Relaxed structures: R-3 ZnTiO3(10-14) on R-3 MgTiO3(10-14)

1 cell of ZnTiO3(10-14) on 1 of MgTiO3(10-14), with [1-210] along [1-210]; the film is strained by −0.4% and −0.5% in the plane and +0.5% along its normal. The learned potential PET-MAD placed the film on the substrate, for up to three pairs of terminations. DFT then relaxed up to 6 Å on each side of the interface, with the rest of the substrate held and the rest of the film rigid, and the same atoms of each slab alone.

The interface (14 Mg, 84 O, 28 Ti and 14 Zn atoms), relaxed in r2SCAN+rVV10:
140
Lattice="5.0446 0 0 0 7.4233 0 0 0 51.2" pbc="T T F"
O 1.511 0.132 6.745
O 4.233 1.174 7.395
O 0.624 4.9 7.42
Ti 0.158 6.671 7.722
Mg 0.089 2.909 7.864
Ti 2.603 0.723 8.043
Mg 2.415 4.56 8.307
O 1.931 2.525 8.418
O 3.389 6.304 8.359
O 1.003 7.198 9.243
O 4.057 3.638 9.387
O 3.237 0.958 10.12
O 1.683 4.57 10.19
Ti 2.542 2.631 10.429
Mg 2.542 6.423 10.436
Mg 0.012 0.454 10.88
Ti 0.001 4.191 10.883
O 0.852 2.289 11.147
O 4.348 5.884 11.207
O 3.515 3.225 11.919
O 1.538 7.025 12.1
O 4.203 0.549 12.848
O 0.697 4.377 12.835
Mg 0 2.377 13.151
Ti 0 6.082 13.16
Ti 2.522 0.181 13.581
Mg 2.522 3.886 13.589
O 1.826 1.886 13.905
O 3.364 5.715 13.892
O 0.984 6.661 14.64
O 4.061 3.03 14.809
O 3.219 0.382 15.544
O 1.681 3.977 15.556
Ti 2.522 2.087 15.868
Mg 2.522 5.805 15.859
Ti 0 3.61 16.289
Mg 0 7.314 16.297
O 0.842 1.719 16.6
O 4.348 5.314 16.613
O 3.506 2.666 17.348
O 1.538 6.458 17.517
O 0.697 3.81 18.252
O 4.203 7.405 18.265
Mg 0 1.81 18.567
Ti 0 5.515 18.576
Mg 2.522 3.319 19.006
Ti 2.522 7.038 18.997
O 1.826 1.319 19.321
O 3.364 5.147 19.308
O 0.982 6.092 20.05
O 4.06 2.46 20.23
O 1.674 3.403 20.977
O 3.213 7.238 20.959
Ti 2.518 1.513 21.289
Mg 2.52 5.232 21.274
Ti 5.043 3.036 21.699
Mg 5.042 6.742 21.713
O 0.842 1.147 22.015
O 4.35 4.736 22.026
O 3.5 2.091 22.762
O 1.536 5.884 22.936
O 0.69 3.234 23.668
O 4.192 6.826 23.684
Mg 5.04 1.232 23.984
Ti 5.036 4.929 23.986
Mg 2.516 2.748 24.43
Ti 2.52 6.449 24.412
O 1.822 0.731 24.745
O 3.361 4.572 24.703
O 0.972 5.515 25.462
O 4.056 1.881 25.651
O 1.664 2.825 26.391
O 3.212 6.664 26.378
Ti 2.515 0.935 26.695
Zn 2.511 4.617 26.761
Ti 5.032 2.448 27.133
Zn 5.04 6.211 27.075
O 0.839 0.576 27.428
O 4.338 4.151 27.46
O 3.49 1.526 28.175
O 1.538 5.308 28.378
O 0.689 2.679 29.087
O 4.186 6.258 29.125
Ti 5.038 4.38 29.407
Zn 5.032 0.623 29.478
Zn 2.514 2.226 29.791
Ti 2.515 5.884 29.863
O 3.363 4.01 30.144
O 1.814 0.165 30.18
O 0.965 4.958 30.897
O 4.06 1.323 31.097
O 1.661 2.27 31.84
O 3.215 6.121 31.804
Ti 2.511 0.396 32.123
Zn 2.506 4.056 32.196
Zn 5.038 5.663 32.514
Ti 5.032 1.897 32.587
O 0.836 0.026 32.872
O 4.326 3.595 32.91
O 3.486 0.969 33.62
O 1.533 4.762 33.82
O 0.692 2.136 34.533
O 4.184 5.708 34.569
Zn 5.028 0.07 34.925
Ti 5.033 3.834 34.851
Zn 2.516 1.678 35.242
Ti 2.51 5.335 35.315
O 3.359 3.464 35.601
O 1.804 7.032 35.638
O 0.964 4.407 36.349
O 4.055 0.777 36.548
O 1.661 1.722 37.297
O 3.215 5.574 37.262
Ti 2.511 7.272 37.58
Zn 2.506 3.508 37.654
Ti 5.032 1.349 38.044
Zn 5.038 5.115 37.971
O 0.836 6.901 38.33
O 4.326 3.047 38.367
O 3.486 0.421 39.078
O 1.511 4.229 39.278
O 0.68 1.582 39.995
O 4.154 5.172 40.068
Ti 5.012 3.284 40.292
Zn 4.989 6.96 40.409
Zn 2.486 1.075 40.671
Ti 2.47 4.829 40.791
O 3.323 2.892 40.989
O 1.761 6.516 41.102
O 0.943 3.826 41.795
O 3.965 0.288 41.977
O 3.073 4.954 42.765
Zn 2.571 2.849 42.919
O 1.558 1.169 42.965
Ti 2.365 6.74 43.166
Zn 4.913 4.547 43.316
Ti 4.793 0.816 43.519
O 4.331 2.596 43.79
O 0.733 6.243 43.783
O 3.461 7.331 44.472

The slab of R-3 MgTiO3(10-14) alone (14 Mg, 42 O and 14 Ti atoms), relaxed in r2SCAN+rVV10:
70
Lattice="5.0446 0 0 0 7.4233 0 0 0 32" pbc="T T F"
O 1.511 0.132 6.67
O 4.233 1.174 7.319
O 0.624 4.9 7.345
Ti 0.158 6.671 7.646
Mg 0.089 2.909 7.788
Ti 2.603 0.723 7.968
Mg 2.415 4.56 8.232
O 1.931 2.525 8.343
O 3.389 6.304 8.284
O 1.003 7.198 9.168
O 4.057 3.638 9.312
O 3.237 0.958 10.044
O 1.683 4.57 10.114
Ti 2.542 2.631 10.354
Mg 2.542 6.423 10.361
Mg 0.012 0.454 10.805
Ti 0.001 4.191 10.808
O 0.852 2.289 11.071
O 4.348 5.884 11.132
O 3.515 3.225 11.843
O 1.538 7.025 12.025
O 4.203 0.549 12.773
O 0.697 4.377 12.76
Mg 0 2.377 13.075
Ti 0 6.082 13.084
Ti 2.522 0.181 13.505
Mg 2.522 3.886 13.514
O 1.826 1.886 13.829
O 3.364 5.715 13.816
O 0.984 6.661 14.564
O 4.061 3.03 14.733
O 3.219 0.382 15.468
O 1.681 3.977 15.481
Ti 2.522 2.087 15.792
Mg 2.522 5.805 15.784
Ti 0 3.61 16.213
Mg 0 7.314 16.222
O 0.842 1.719 16.525
O 4.348 5.314 16.537
O 3.506 2.666 17.273
O 1.538 6.458 17.441
O 0.697 3.81 18.176
O 4.203 7.405 18.189
Mg 0 1.81 18.492
Ti 0 5.515 18.5
Mg 2.522 3.319 18.93
Ti 2.522 7.038 18.922
O 1.826 1.319 19.246
O 3.364 5.147 19.233
O 0.982 6.086 19.97
O 4.054 2.472 20.171
O 1.669 3.407 20.939
O 3.219 7.235 20.877
Ti 2.522 1.505 21.201
Mg 2.514 5.238 21.202
Mg 5.026 6.698 21.638
Ti 5.026 3.068 21.661
O 0.838 1.122 21.894
O 4.329 4.745 21.97
O 3.508 2.057 22.698
O 1.523 5.922 22.834
O 0.597 3.176 23.663
O 4.18 6.811 23.718
Mg 0.107 1.135 23.78
Ti 4.955 4.978 24.041
Mg 2.433 2.788 24.22
Ti 2.36 6.45 24.358
O 1.896 0.792 24.654
O 3.333 4.515 24.689
O 1.017 5.556 25.336

The strained slab of R-3 ZnTiO3(10-14) alone (42 O, 14 Ti and 14 Zn atoms), relaxed in r2SCAN+rVV10:
70
Lattice="5.0446 0 0 0 7.4233 0 0 0 32" pbc="T T F"
O 4.064 1.843 6.609
O 1.757 2.929 7.294
O 3.204 6.575 7.299
Ti 2.743 0.931 7.564
Zn 2.622 4.619 7.757
Ti 0.128 2.421 7.91
O 0.923 0.579 8.127
Zn 4.969 6.31 8.154
O 4.461 4.213 8.316
O 3.564 1.462 9.106
O 1.554 5.343 9.283
O 0.728 2.645 9.973
O 4.218 6.273 10.094
Ti 0.023 4.338 10.284
Zn 0.005 0.669 10.413
Zn 2.541 2.21 10.681
Ti 2.525 5.883 10.787
O 3.386 3.996 11.013
O 1.815 0.164 11.087
O 0.985 4.936 11.797
O 4.051 1.328 12.019
O 3.214 6.116 12.717
O 1.661 2.265 12.753
Ti 2.51 0.391 13.036
Zn 2.505 4.051 13.109
Zn 5.038 5.658 13.427
Ti 5.032 1.892 13.499
O 0.836 0.021 13.785
O 4.326 3.59 13.823
O 3.486 0.964 14.533
O 1.533 4.757 14.733
O 0.692 2.131 15.446
O 4.183 5.703 15.482
Zn 5.027 0.065 15.838
Ti 5.032 3.829 15.764
Zn 2.515 1.673 16.155
Ti 2.509 5.33 16.228
O 3.358 3.459 16.514
O 1.804 7.027 16.551
O 0.964 4.402 17.262
O 4.055 0.772 17.461
O 1.661 1.717 18.21
O 3.214 5.568 18.175
Ti 2.51 7.267 18.493
Zn 2.505 3.503 18.567
Zn 5.038 5.11 18.884
Ti 5.032 1.344 18.957
O 0.836 6.896 19.242
O 4.326 3.042 19.28
O 3.486 0.416 19.991
O 1.51 4.224 20.191
O 0.68 1.577 20.908
O 4.154 5.167 20.981
Ti 5.011 3.279 21.206
Zn 4.989 6.955 21.322
Zn 2.486 1.07 21.584
Ti 2.469 4.824 21.704
O 3.322 2.887 21.902
O 1.761 6.511 22.015
O 0.942 3.821 22.708
O 3.965 0.283 22.89
O 3.072 4.949 23.678
Zn 2.57 2.844 23.831
O 1.558 1.164 23.878
Ti 2.364 6.735 24.079
Zn 4.913 4.542 24.23
Ti 4.793 0.811 24.431
O 4.33 2.591 24.703
O 0.732 6.238 24.696
O 3.46 7.326 25.385
